Relaxed crystal structures

Cu3BSe4 (I-42m), relaxed in r2SCAN+rVV10:
{"group": "I-42m", "cell": {"a": 5.27, "c": 10.545}, "sites": [["Cu", "2a", 0, 0, 0], ["Cu", "4d", 0, 0.5, 0.25], ["B", "2b", 0, 0, 0.5], ["Se", "8i", 0.2252, 0.2252, 0.3857]]}

Sc2CuSe (Cmcm), relaxed in r2SCAN+rVV10:
{"group": "Cmcm", "cell": {"a": 3.716, "b": 21.188, "c": 3.841}, "sites": [["Sc", "4c", 0, 0.0649, 0.25], ["Sc", "4c", 0, 0.3253, 0.25], ["Cu", "4c", 0, 0.4602, 0.25], ["Se", "4c", 0, 0.1931, 0.25]]}

Sc2CuSe (P4/nmm), relaxed in r2SCAN+rVV10:
{"group": "P4/nmm", "origin": 2, "cell": {"a": 3.761, "c": 10.906}, "sites": [["Sc", "2c", 0.25, 0.25, 0.1444], ["Sc", "2c", 0.25, 0.25, 0.6426], ["Cu", "2c", 0.25, 0.25, 0.9045], ["Se", "2c", 0.25, 0.25, 0.3894]]}
